Relaxed surfaces of Y3Ge4 (Cmcm)

Miller indices refer to the conventional cell with roughly a = 4.1 Å, b = 10.7 Å, c = 14.3 Å. A slab's termination, or an adsorbate's site, needn't be the most stable one. Unless it was free, the lattice is the bulk crystal's, which may come from another functional.

A (010) slab (32 Ge and 24 Y atoms), relaxed in RPBE:
56
Lattice="8.2291 0 0 0 14.4651 0 0 0 26.0981" pbc="T T F"
Ge 0 7.693 8.096
Ge 0 14.005 8.096
Y 0 10.849 8.167
Y 4.115 10.849 8.259
Ge 2.14 8.829 8.873
Ge 6.089 8.829 8.873
Ge 2.14 12.869 8.873
Ge 6.089 12.869 8.873
Y 1.947 1.366 9.625
Y 6.282 1.366 9.625
Y 1.947 5.866 9.625
Y 6.282 5.866 9.625
Ge 4.115 3.616 9.839
Ge 0 3.616 9.982
Ge 2.048 10.849 10.631
Ge 6.181 10.849 10.631
Y 0 8.672 11.213
Y 0 13.026 11.213
Y 4.115 8.641 11.251
Y 4.115 13.057 11.251
Ge 4.115 1.598 11.65
Ge 4.115 5.634 11.65
Ge 0 1.578 11.817
Ge 0 5.654 11.817
Y 2.076 3.616 12.495
Y 6.153 3.616 12.495
Ge 2.041 0 13.049
Ge 6.188 0 13.049
Ge 2.041 7.233 13.049
Ge 6.188 7.233 13.049
Y 2.076 10.849 13.603
Y 6.153 10.849 13.603
Ge 0 8.811 14.281
Ge 0 12.887 14.281
Ge 4.115 8.831 14.448
Ge 4.115 12.867 14.448
Y 4.115 1.408 14.847
Y 4.115 5.824 14.847
Y 0 1.439 14.886
Y 0 5.794 14.886
Ge 2.048 3.616 15.467
Ge 6.181 3.616 15.467
Ge 0 10.849 16.116
Ge 4.115 10.849 16.26
Y 1.947 8.599 16.473
Y 6.282 8.599 16.473
Y 1.947 13.099 16.473
Y 6.282 13.099 16.473
Ge 2.14 1.596 17.225
Ge 6.089 1.596 17.225
Ge 2.14 5.636 17.225
Ge 6.089 5.636 17.225
Y 4.115 3.616 17.839
Y 0 3.616 17.931
Ge 0 0.46 18.002
Ge 0 6.772 18.002

A (010) slab with H added as an adsorbate (32 Ge, 1 H and 24 Y atoms), relaxed in RPBE with the first 40 atoms held:
57
Lattice="8.2291 0 0 0 14.4651 0 0 0 26.0981" pbc="T T F"
Ge 0 7.693 6.846
Ge 0 14.005 6.846
Y 0 10.849 6.917
Y 4.115 10.849 7.009
Ge 2.14 8.829 7.623
Ge 6.089 8.829 7.623
Ge 2.14 12.869 7.623
Ge 6.089 12.869 7.623
Y 1.947 1.366 8.375
Y 6.282 1.366 8.375
Y 1.947 5.866 8.375
Y 6.282 5.866 8.375
Ge 4.115 3.616 8.589
Ge 0 3.616 8.732
Ge 2.048 10.849 9.381
Ge 6.181 10.849 9.381
Y 4.115 8.641 10.001
Y 0 8.672 9.963
Y 0 13.026 9.963
Y 4.115 13.057 10.001
Ge 4.115 1.598 10.4
Ge 4.115 5.634 10.4
Ge 0 1.578 10.567
Ge 0 5.654 10.567
Y 2.076 3.616 11.245
Y 6.153 3.616 11.245
Ge 2.041 0 11.799
Ge 6.188 0 11.799
Ge 2.041 7.233 11.799
Ge 6.188 7.233 11.799
Y 2.076 10.849 12.353
Y 6.153 10.849 12.353
Ge 0 8.811 13.031
Ge 0 12.887 13.031
Ge 4.115 8.831 13.198
Ge 4.115 12.867 13.198
Y 0 1.439 13.636
Y 4.115 1.408 13.597
Y 0 5.794 13.636
Y 4.115 5.824 13.597
Ge 2.001 3.616 14.233
Ge 6.162 3.616 14.299
Ge 8.207 10.849 14.857
Ge 4.133 10.849 15.022
Y 1.944 8.629 15.226
Y 6.283 8.575 15.232
Y 1.944 13.069 15.226
Y 6.283 13.123 15.232
Ge 2.177 1.508 15.806
Ge 2.177 5.724 15.806
Ge 6.093 1.653 16.047
Ge 6.093 5.579 16.047
Ge 0.042 0.508 16.78
Y 3.919 3.616 16.836
Ge 0.042 6.725 16.78
Y 0.227 3.616 16.87
H 2.116 3.616 18.088

A (010) slab with H added as an adsorbate (32 Ge, 1 H and 24 Y atoms), relaxed in RPBE with the first 40 atoms held:
57
Lattice="8.2291 0 0 0 14.4651 0 0 0 26.0981" pbc="T T F"
Ge 0 7.693 6.846
Ge 0 14.005 6.846
Y 0 10.849 6.917
Y 4.115 10.849 7.009
Ge 2.14 8.829 7.623
Ge 6.089 8.829 7.623
Ge 2.14 12.869 7.623
Ge 6.089 12.869 7.623
Y 1.947 1.366 8.375
Y 6.282 1.366 8.375
Y 1.947 5.866 8.375
Y 6.282 5.866 8.375
Ge 4.115 3.616 8.589
Ge 0 3.616 8.732
Ge 2.048 10.849 9.381
Ge 6.181 10.849 9.381
Y 4.115 8.641 10.001
Y 0 8.672 9.963
Y 0 13.026 9.963
Y 4.115 13.057 10.001
Ge 4.115 1.598 10.4
Ge 4.115 5.634 10.4
Ge 0 1.578 10.567
Ge 0 5.654 10.567
Y 2.076 3.616 11.245
Y 6.153 3.616 11.245
Ge 2.041 0 11.799
Ge 6.188 0 11.799
Ge 2.041 7.233 11.799
Ge 6.188 7.233 11.799
Y 2.076 10.849 12.353
Y 6.153 10.849 12.353
Ge 0 8.811 13.031
Ge 0 12.887 13.031
Ge 4.115 8.831 13.198
Ge 4.115 12.867 13.198
Y 0 1.439 13.636
Y 4.115 1.408 13.597
Y 0 5.794 13.636
Y 4.115 5.824 13.597
Ge 2.043 3.611 14.218
Ge 6.187 3.611 14.218
Ge 0 10.863 14.877
Ge 4.114 10.847 15.032
Y 1.947 8.601 15.221
Y 6.283 8.601 15.221
Y 1.985 13.071 15.235
Y 6.244 13.071 15.235
Ge 2.188 1.556 15.911
Ge 6.041 1.557 15.911
Ge 2.124 5.629 15.995
Ge 6.105 5.628 15.995
Y 4.114 3.607 16.581
Y 0 3.596 16.684
Ge 0 0.438 16.772
Ge 0 6.792 16.767
H 0 1.512 18.012

A (010) slab with H added as an adsorbate (32 Ge, 1 H and 24 Y atoms), relaxed in RPBE with the first 40 atoms held:
57
Lattice="8.2291 0 0 0 14.4651 0 0 0 26.0981" pbc="T T F"
Ge 0 7.693 6.846
Ge 0 14.005 6.846
Y 0 10.849 6.917
Y 4.115 10.849 7.009
Ge 2.14 8.829 7.623
Ge 6.089 8.829 7.623
Ge 2.14 12.869 7.623
Ge 6.089 12.869 7.623
Y 1.947 1.366 8.375
Y 6.282 1.366 8.375
Y 1.947 5.866 8.375
Y 6.282 5.866 8.375
Ge 4.115 3.616 8.589
Ge 0 3.616 8.732
Ge 2.048 10.849 9.381
Ge 6.181 10.849 9.381
Y 4.115 8.641 10.001
Y 0 8.672 9.963
Y 0 13.026 9.963
Y 4.115 13.057 10.001
Ge 4.115 1.598 10.4
Ge 4.115 5.634 10.4
Ge 0 1.578 10.567
Ge 0 5.654 10.567
Y 2.076 3.616 11.245
Y 6.153 3.616 11.245
Ge 2.041 0 11.799
Ge 6.188 0 11.799
Ge 2.041 7.233 11.799
Ge 6.188 7.233 11.799
Y 2.076 10.849 12.353
Y 6.153 10.849 12.353
Ge 0 8.811 13.031
Ge 0 12.887 13.031
Ge 4.115 8.831 13.198
Ge 4.115 12.867 13.198
Y 0 1.439 13.636
Y 4.115 1.408 13.597
Y 0 5.794 13.636
Y 4.115 5.824 13.597
Ge 2.029 3.616 14.231
Ge 6.2 3.616 14.231
Ge 0 10.849 14.859
Ge 4.115 10.849 15.012
Y 1.947 8.593 15.23
Y 6.282 8.593 15.23
Y 1.947 13.104 15.231
Y 6.282 13.104 15.231
Ge 2.159 1.616 15.941
Ge 6.07 1.616 15.941
Ge 2.16 5.616 15.942
Ge 6.069 5.616 15.942
Ge 0 0.507 16.726
Y 0 3.616 16.728
Ge 0 6.726 16.725
Y 4.115 3.616 16.968
H 4.115 3.613 18.984

A (001) slab with H added as an adsorbate (16 Ge, 1 H and 12 Y atoms), relaxed in RPBE with the first 23 atoms held:
29
Lattice="5.7777 0 0 2.8476 7.6897 0 0 0 29.7651" pbc="T T F"
Ge 0.353 0.14 6.936
Y 3.399 1.161 7.827
Ge 6.372 2.533 7.797
Ge 4.883 6.164 7.844
Y 7.697 5.252 7.974
Ge 2.091 2.946 9.94
Y 4.84 4.035 9.976
Ge 6.323 6.86 10.033
Y 0.499 0.225 10.07
Ge 6.213 2.486 12.068
Ge 4.835 6.146 12.074
Y 3.324 1.265 12.244
Y 1.911 5.126 12.207
Ge 0.238 0.107 13.342
Ge 4.075 3.738 13.923
Y 0.989 2.58 15.021
Y 5.249 6.409 15.058
Ge 3.878 1.359 15.197
Ge 2.326 5.388 15.191
Y 3.813 3.62 17.195
Ge 6.615 4.674 17.232
Ge 2.221 0.899 17.325
Y 8.098 7.499 17.29
H 0.638 0.272 19.254
Y 5.109 6.331 19.283
Y 6.602 2.536 19.418
Ge 2.15 5.319 19.401
Ge 3.659 1.3 19.452
Ge 3.874 3.687 20.333

A (001) slab with H added as an adsorbate (16 Ge, 1 H and 12 Y atoms), relaxed in RPBE with the first 23 atoms held:
29
Lattice="5.7777 0 0 2.8476 7.6897 0 0 0 29.7651" pbc="T T F"
Ge 0.353 0.14 6.936
Y 3.399 1.161 7.827
Ge 6.372 2.533 7.797
Ge 4.883 6.164 7.844
Y 7.697 5.252 7.974
Ge 2.091 2.946 9.94
Y 4.84 4.035 9.976
Ge 6.323 6.86 10.033
Y 0.499 0.225 10.07
Ge 6.213 2.486 12.068
Ge 4.835 6.146 12.074
Y 3.324 1.265 12.244
Y 1.911 5.126 12.207
Ge 0.238 0.107 13.342
Ge 4.075 3.738 13.923
Y 0.989 2.58 15.021
Y 5.249 6.409 15.058
Ge 3.878 1.359 15.197
Ge 2.326 5.388 15.191
Y 3.813 3.62 17.195
Ge 6.615 4.674 17.232
Ge 2.221 0.899 17.325
Y 8.098 7.499 17.29
Ge 3.809 1.352 19.357
Ge 2.197 5.335 19.389
Y 5.153 6.417 19.42
Y 0.938 2.507 19.529
H 1.043 0.398 20.141
Ge 3.904 3.699 20.355

A (001) slab with H added as an adsorbate (16 Ge, 1 H and 12 Y atoms), relaxed in RPBE with the first 23 atoms held:
29
Lattice="5.7777 0 0 2.8476 7.6897 0 0 0 29.7651" pbc="T T F"
Ge 0.353 0.14 6.936
Y 3.399 1.161 7.827
Ge 6.372 2.533 7.797
Ge 4.883 6.164 7.844
Y 7.697 5.252 7.974
Ge 2.091 2.946 9.94
Y 4.84 4.035 9.976
Ge 6.323 6.86 10.033
Y 0.499 0.225 10.07
Ge 6.213 2.486 12.068
Ge 4.835 6.146 12.074
Y 3.324 1.265 12.244
Y 1.911 5.126 12.207
Ge 0.238 0.107 13.342
Ge 4.075 3.738 13.923
Y 0.989 2.58 15.021
Y 5.249 6.409 15.058
Ge 3.878 1.359 15.197
Ge 2.326 5.388 15.191
Y 3.813 3.62 17.195
Ge 6.615 4.674 17.232
Ge 2.221 0.899 17.325
Y 8.098 7.499 17.29
Y 5.26 6.319 19.321
Ge 3.831 1.284 19.444
Y 6.732 2.654 19.417
Ge 2.306 5.404 19.362
Ge 3.993 3.683 20.415
H 3.071 3.423 21.673

A (132) slab (40 Ge and 30 Y atoms), relaxed in r2SCAN:
70
Lattice="8.1147 0 0 -1.974 15.2396 0 0 0 27.1526" pbc="T T F"
Ge 4.559 3.405 7.65
Y 2.451 1.348 7.733
Ge 5.385 1.1 8.11
Y 7.372 3.498 8.306
Ge 2.486 10.737 8.254
Y -0.355 11.132 8.266
Ge 2.302 4.213 8.499
Ge -0.518 14.062 8.667
Ge 6.616 8.451 8.867
Ge 5.405 12.779 8.973
Y 2.454 13.624 9.039
Y 4.749 5.969 9.136
Ge -0.467 6.183 9.355
Y 1.513 8.278 9.437
Y 7.407 0.34 10.096
Ge 1.294 2.496 10.236
Y 4.62 10.176 10.372
Ge 2.449 0.15 10.62
Y 4.33 2.561 10.635
Ge 1.66 11.137 10.634
Ge -0.558 9.813 10.901
Ge 6.797 4.291 11.032
Ge 4.362 12.994 11.334
Ge 3.522 7.528 11.382
Y 1.558 5.154 11.525
Y -0.681 12.749 11.583
Ge 4.528 5.197 11.995
Y 6.621 7.33 11.966
Ge 6.406 1.573 12.675
Y 2.384 14.628 12.713
Y 1.577 9.271 13.048
Y 1.278 1.591 13.096
Ge 5.473 14.487 13.103
Ge 4.528 8.951 13.27
Ge 3.948 2.906 13.576
Ge -1.096 10.526 13.576
Ge 1.394 12.102 13.882
Ge 0.449 6.565 14.05
Y 6.617 4.222 14.057
Y 4.345 11.781 14.104
Y 3.538 6.425 14.44
Ge 1.49 4.239 14.478
Ge 3.368 0.616 15.157
Y -0.699 13.723 15.186
Y 6.338 0.659 15.627
Y 6.603 8.303 15.569
Ge 1.56 8.059 15.819
Ge 2.4 13.524 15.77
Ge 1.099 1.522 16.12
Ge 6.48 11.24 16.251
Y 3.566 3.252 16.517
Ge 5.447 5.663 16.532
Ge 4.262 9.915 16.519
Y 1.302 10.877 16.781
Ge 6.602 3.317 16.916
Y 0.488 5.473 17.057
Y 4.409 12.774 17.715
Ge -1.726 14.869 17.798
Y 1.173 15.084 18.017
Y 3.467 7.429 18.114
Ge 0.517 8.273 18.179
Ge -0.694 12.601 18.285
Ge 6.44 6.991 18.486
Ge 5.593 1.6 18.654
Y 0.524 2.315 18.846
Y 6.277 9.92 18.887
Ge 3.435 10.316 18.898
Ge 2.511 4.713 19.043
Y 5.445 4.465 19.42
Ge 3.337 2.407 19.503

A (112) slab (32 Ge and 24 Y atoms), relaxed in r2SCAN with the first 21 atoms held:
56
Lattice="5.7121 0 0 -2.8042 16.1709 0 0 0 28.2729" pbc="T T F"
Ge -2.264 16.139 11.926
Ge 4.73 2.015 12.359
Y 3.8 7.728 12.534
Y 0.96 10.17 12.608
Y 3.299 13.207 12.769
Y 0.458 15.649 12.843
Ge 2.332 5.192 13.017
Ge 0.81 7.239 13.451
Ge 0.472 12.846 13.825
Y -0.494 4.515 13.905
Ge 2.804 2.707 14.368
Ge -1.454 10.792 14.368
Y 0.391 0.898 14.83
Ge 2.332 8.738 14.91
Ge 1.994 14.346 15.284
Ge 3.276 0.222 15.718
Y 2.346 5.935 15.893
Y -0.494 8.377 15.967
Y 1.845 11.415 16.128
Y -0.996 13.856 16.201
Ge 0.878 3.399 16.376
Ge -0.233 6.27 7.801
Ge 1.576 14.541 8.026
Ge -0.143 12.454 8.244
Y 3.152 4.452 8.27
Ge 1.807 1.788 8.539
Ge 0.283 3.852 8.954
Y -0.338 9.471 9.149
Y 2.629 12.021 9.278
Y 4.616 1.246 9.382
Y -1.086 15.088 9.368
Ge 3.85 6.903 9.698
Ge 2.415 9.077 9.846
Y 1.007 6.343 10.572
Ge 1.832 14.581 10.578
Ge -0.205 12.37 10.833
Ge 4.297 4.396 11.046
Y 1.824 2.703 11.455
Ge 3.791 10.482 11.53
Ge -0.635 5.474 16.822
Ge -0.895 11.099 17.122
Y 3.737 2.717 17.246
Ge 1.448 0.731 17.639
Ge 3.123 9.264 17.935
Y 1.85 15.297 18.222
Ge 0.83 6.877 18.346
Ge 0.512 12.54 18.811
Y 0.783 4.078 19.245
Ge -0.982 14.579 19.194
Y 3.689 6.602 19.305
Y 0.436 9.551 19.465
Y 3.308 11.99 19.477
Ge 5.033 1.639 19.934
Ge 3.565 3.692 20.127
Y 2.212 1.028 20.365
Ge 3.293 9.246 20.494

A (114) slab (32 Ge and 24 Y atoms), relaxed in r2SCAN with the first 28 atoms held:
56
Lattice="5.7121 0 0 0.1036 20.8675 0 0 0 24.581" pbc="T T F"
Y 1.948 18.111 10.253
Ge 1.994 0.29 10.398
Ge 5.24 7.664 10.511
Y 3.299 3.015 10.845
Ge 0.982 13.191 10.842
Y 0.996 10.221 10.869
Ge 5.712 4.876 10.989
Ge 2.908 15.31 10.989
Y 2.414 6.738 11.134
Ge 4.834 17.429 11.137
Y 4.82 20.399 11.109
Ge 0.472 2.089 11.468
Ge 3.718 9.462 11.58
Y 3.868 12.509 11.725
Y 0.494 15.333 12.856
Ge 0.644 18.379 13.001
Ge 3.786 4.885 13.113
Y 1.845 0.236 13.448
Ge 5.24 10.412 13.444
Y 5.254 7.442 13.472
Ge 4.258 2.098 13.592
Ge 1.454 12.531 13.592
Y 0.96 3.959 13.736
Ge 3.38 14.651 13.739
Y 3.366 17.621 13.712
Ge 4.834 20.178 14.07
Ge 2.264 6.683 14.183
Y 2.414 9.73 14.328
Ge 3.444 2.952 7.801
Ge 1.098 10.547 7.831
Y 3.364 0.018 7.888
Y 4.82 5.651 8.364
Ge 0.94 8.12 8.375
Y 2.486 13.027 8.36
Ge 2.598 15.91 8.44
Ge 0.68 20.241 8.445
Y 0.5 2.338 8.53
Y 3.859 9.594 8.622
Ge 1.993 4.826 8.713
Ge 4.669 18.226 8.67
Ge 5.246 12.279 8.812
Y 5.448 15.34 9.145
Y 4.625 12.502 15.436
Ge 4.828 15.563 15.769
Ge 2.265 2.148 15.868
Ge 5.405 9.615 15.911
Y 0.503 18.248 15.959
Y 3.758 4.636 16.051
Ge 3.682 7.601 16.137
Ge 1.763 11.931 16.141
Y 5.151 1.323 16.217
Y 1.876 14.814 16.221
Ge 3.422 19.722 16.206
Y 0.894 6.956 16.693
Ge 3.263 17.294 16.75
Ge 0.814 4.022 16.781

A (001) slab (32 Ge and 24 Y atoms), relaxed in r2SCAN:
56
Lattice="5.7121 0 0 2.8042 7.6148 0 0 0 43.8316" pbc="T T F"
Ge 8.121 7.454 8.151
Ge 3.662 1.477 9.022
Ge 2.167 5.102 8.978
Y 5.114 6.446 8.972
Y 0.883 2.399 9.12
Y 3.696 3.602 11.097
Ge 6.413 4.678 11.076
Ge 2.243 0.805 11.174
Y 7.99 7.373 11.204
Ge 3.708 1.516 13.175
Ge 2.357 5.133 13.173
Y 6.601 2.528 13.341
Y 5.196 6.347 13.368
Ge 8.192 7.475 14.343
Ge 4.578 3.943 15.108
Y 3.382 1.291 16.126
Y 1.89 5.078 16.102
Ge 6.289 2.328 16.322
Ge 4.744 6.269 16.323
Y 0.522 0.207 18.324
Ge 2.037 3.003 18.33
Y 4.776 4.013 18.32
Ge 6.336 6.738 18.323
Ge 6.277 2.328 20.338
Ge 4.741 6.262 20.332
Y 3.368 1.286 20.529
Y 1.884 5.08 20.55
Ge 4.561 3.937 21.548
Ge 8.213 7.485 22.284
Y 6.602 2.522 23.302
Y 5.178 6.342 23.281
Ge 3.693 1.48 23.494
Ge 2.321 5.16 23.5
Ge 2.221 0.805 25.501
Y 3.736 3.6 25.507
Ge 6.439 4.684 25.508
Y 7.999 7.409 25.511
Ge 3.681 1.479 27.51
Ge 2.318 5.153 27.508
Y 6.588 2.516 27.706
Y 5.173 6.345 27.729
Ge 8.197 7.479 28.724
Ge 4.583 3.948 29.489
Y 3.37 1.279 30.491
Y 7.579 5.075 30.463
Ge 6.262 2.291 30.657
Ge 4.706 6.29 30.658
Y 4.784 4.049 32.628
Y 0.562 0.206 32.734
Ge 2.015 3.003 32.657
Ge 6.362 6.744 32.756
Y 3.375 1.408 34.712
Ge 6.309 2.33 34.81
Y 1.948 4.976 34.86
Ge 4.895 6.32 34.853
Ge 4.653 3.969 35.68

A (113) slab (32 Ge and 24 Y atoms), relaxed in r2SCAN with the first 21 atoms held:
56
Lattice="5.7121 0 0 -1.3503 18.2751 0 0 0 27.0326" pbc="T T F"
Y 3.868 13.227 11.75
Y 2.414 7.431 11.986
Ge 3.718 10.191 12.04
Ge 0 5.568 12.108
Ge 1.994 0.945 12.176
Y 3.299 3.705 12.23
Y 0.494 16.184 12.467
Y 4.716 0.295 12.988
Ge 0.472 2.877 12.979
Ge 3.38 15.634 13.438
Ge 1.454 13.516 13.594
Ge -0.472 11.397 13.75
Ge 3.786 5.879 14.21
Y -0.458 8.461 14.201
Y 2.414 10.848 14.722
Y 0.96 5.051 14.958
Ge 2.264 7.812 15.012
Ge 4.258 3.188 15.08
Ge -0.81 16.84 15.148
Y 1.845 1.326 15.202
Y -0.96 13.804 15.439
Ge 2.786 16.292 7.885
Ge 0.142 0.086 8.047
Ge 1.136 10.779 8.172
Y 2.544 13.335 8.354
Y -0.16 15.668 8.838
Ge -0.437 12.611 8.871
Ge 0.97 8.433 9.061
Y 3.884 9.922 9.067
Ge 3.322 3.298 9.231
Y 4.755 5.992 9.416
Y 3.214 0.354 9.504
Y 0.412 2.63 9.909
Ge 1.88 5.226 9.878
Ge 2.73 15.754 10.449
Ge -0.956 17.923 10.57
Ge 0.975 13.763 10.807
Y 1.004 10.877 11.224
Ge -0.472 8.249 11.261
Ge 4.741 0.528 15.916
Y 1.921 16.175 15.961
Ge 2.011 13.301 16.337
Ge 3.737 8.947 16.758
Ge 0.32 11.362 16.823
Y 3.736 6.039 17.175
Ge 2.263 3.54 17.338
Y 0.893 8.494 17.662
Y 5.145 2.789 17.781
Ge 0.825 5.516 17.964
Ge 3.325 0.337 18.095
Y -0.92 17.132 18.097
Ge 3.425 14.427 18.288
Y 3.339 11.355 18.372
Y 0.508 13.73 18.835
Ge 1.88 16.289 19.025
Ge 0.49 10.861 19.332

A (115) slab (40 Ge and 30 Y atoms), relaxed in r2SCAN with the first 27 atoms held:
70
Lattice="5.7121 0 0 1.5576 23.789 0 0 0 27.5666" pbc="T T F"
Ge 0.472 1.454 11.671
Y 2.414 6.112 11.847
Y 0.996 9.603 11.966
Y 1.948 17.514 12.216
Ge 0.982 12.558 12.263
Ge 3.718 8.771 12.589
Ge 2.908 14.649 12.642
Ge 2.098 20.526 12.694
Ge 4.834 16.739 13.02
Y 3.868 11.783 13.067
Y 4.82 19.694 13.317
Y 3.402 23.185 13.436
Ge 3.786 4.054 13.613
Ge 4.258 1.231 13.783
Ge 6.288 22.196 13.954
Y 0.96 3.065 14.131
Y 5.254 6.556 14.249
Ge 5.24 9.511 14.546
Y 6.206 14.467 14.5
Ge 2.264 5.724 14.873
Ge 1.454 11.602 14.925
Ge 6.356 17.479 14.977
Ge 3.38 13.692 15.303
Y 2.414 8.737 15.35
Y 3.366 16.647 15.601
Y 1.948 20.139 15.719
Ge 2.332 1.007 15.896
Y 4.933 23.562 7.924
Ge 3.488 2.659 8.131
Ge 2.157 22.781 8.289
Ge 6.16 20.98 8.575
Y 0.537 2.002 8.769
Y 4.887 5.312 8.997
Ge 1.108 10.258 8.985
Ge 2.066 4.463 9.202
Ge 0.92 7.787 9.319
Y 3.863 9.213 9.681
Y 2.495 12.667 9.787
Y 3.45 20.554 9.955
Ge 5.253 11.869 10.131
Ge 2.633 15.543 10.165
Ge 3.506 23.535 10.437
Ge 4.525 17.689 10.556
Ge 6.358 19.711 10.721
Y 5.472 14.863 10.825
Y 6.28 22.768 11.106
Y 3.36 2.432 11.173
Ge 0.362 3.998 11.299
Ge 5.231 7.017 11.374
Ge 4.85 19.215 16.182
Ge 3.949 22.273 16.29
Y 5.132 0.007 16.416
Y 3.716 3.518 16.519
Y 4.633 11.371 16.754
Ge 3.73 6.448 16.869
Ge 5.402 8.455 16.899
Ge 0.746 2.734 17.181
Ge 1.776 10.739 17.394
Ge 4.832 14.38 17.413
Y 0.975 5.715 17.512
Y 1.881 13.585 17.796
Y 6.225 17.035 17.887
Ge 3.453 18.435 18.249
Ge 2.258 21.733 18.361
Ge 3.279 15.978 18.597
Y 5.14 20.914 18.565
Y 2.193 0.437 18.81
Ge 2.142 3.431 19.209
Ge 6.531 23.498 19.473
Y 5.082 2.515 19.673

A (115) slab (64 Ge and 48 Y atoms), relaxed in r2SCAN with the first 25 atoms held:
112
Lattice="5.7121 0 0 1.5576 23.789 0 0 0 34.4163" pbc="T T F"
Ge 3.38 13.692 15.303
Y 2.414 8.737 15.35
Y 3.366 16.647 15.601
Y 1.948 20.139 15.719
Ge 2.332 1.007 15.896
Ge 4.362 21.973 16.067
Ge 4.834 19.15 16.237
Y 5.218 0.018 16.414
Y 3.8 3.509 16.532
Ge 3.786 6.465 16.83
Y 4.752 11.42 16.783
Ge 0.81 2.677 17.156
Ge 5.712 8.555 17.208
Ge 4.902 14.432 17.26
Y 0.96 5.69 17.633
Ge 1.926 10.645 17.587
Y 1.912 13.6 17.884
Y 6.206 17.092 18.003
Ge 2.436 21.749 18.179
Ge 2.908 18.926 18.35
Ge 3.38 16.103 18.52
Y 5.322 20.76 18.697
Y 2.346 0.463 18.816
Ge 2.332 3.418 19.113
Y 3.299 8.373 19.066
Y 4.965 23.551 7.932
Ge 3.537 2.635 8.118
Ge 2.188 22.766 8.3
Ge 6.19 20.965 8.565
Y 0.578 1.963 8.779
Ge 1.044 10.256 8.942
Y 4.939 5.278 9.003
Ge 2.118 4.431 9.169
Ge 0.878 7.794 9.314
Y 3.818 9.21 9.637
Y 2.431 12.665 9.767
Ge 2.549 15.557 9.965
Y 3.486 20.568 9.962
Ge 5.203 11.863 10.107
Ge 3.558 23.536 10.449
Ge 4.621 17.756 10.612
Ge 6.391 19.721 10.713
Y 5.389 14.862 10.796
Y 6.315 22.751 11.115
Y 3.405 2.423 11.171
Ge 0.471 3.876 11.231
Ge 5.188 7.02 11.37
Ge 0.507 1.38 11.747
Y 2.377 6.108 11.747
Y 0.954 9.604 11.947
Y 1.941 17.491 12.131
Ge 0.876 12.479 12.301
Ge 2.566 14.47 12.283
Ge 3.69 8.785 12.547
Ge 2.119 20.535 12.685
Ge 4.779 16.708 13.034
Y 3.83 11.779 13.062
Y 4.836 19.711 13.329
Y 3.443 23.173 13.46
Ge 3.836 4.127 13.576
Ge 4.109 1.42 13.909
Ge 6.324 22.214 13.979
Y 0.977 3.076 14.126
Y 5.238 6.591 14.288
Ge 5.225 9.527 14.546
Y 6.201 14.468 14.505
Ge 2.25 5.718 14.842
Ge 6.358 17.489 14.915
Ge 1.531 11.644 15.026
Ge 4.186 5.467 19.381
Ge 6.616 23.408 19.528
Ge 3.457 11.4 19.575
Y 5.22 2.649 19.923
Ge 0.496 7.573 19.87
Y 6.182 10.513 20.125
Y 4.721 14.048 20.297
Ge 1.607 15.663 20.498
Ge 6.659 18.657 20.461
Ge 1.863 12.977 20.84
Y 3.816 17.726 20.969
Y 2.427 21.184 21.076
Ge 0.943 0.429 21.36
Y 1.926 5.317 21.369
Ge 5.182 20.388 21.699
Ge 2.036 8.317 21.864
Ge 4.894 4.64 22.124
Ge 3.236 2.656 22.225
Y 5.316 23.417 22.388
Y 4.78 7.503 22.471
Y 3.328 10.996 22.656
Ge 5.158 15.727 22.685
Ge 6.243 10.079 23.037
Ge 5.201 13.229 23.183
Y 2.261 14.667 23.264
Y 6.573 18.169 23.363
Y 0.438 2.224 23.676
Ge 6.608 21.072 23.747
Ge 2.511 23.016 23.652
Ge 3.585 17.386 24.02
Ge 0.563 5.253 24.301
Y 3.844 20.349 24.34
Ge 3.326 1.624 24.541
Y 3.351 4.472 24.687
Y 1.928 7.911 24.773
Ge 4.85 9.308 25.096
Ge 3.556 12.631 25.241
Y 6.439 11.818 25.405
Ge 4.729 6.863 25.494
Y 5.046 15.125 25.648
Ge 4.994 18.105 26.043
Ge 2.112 14.392 26.328
Y 2.225 17.191 26.52
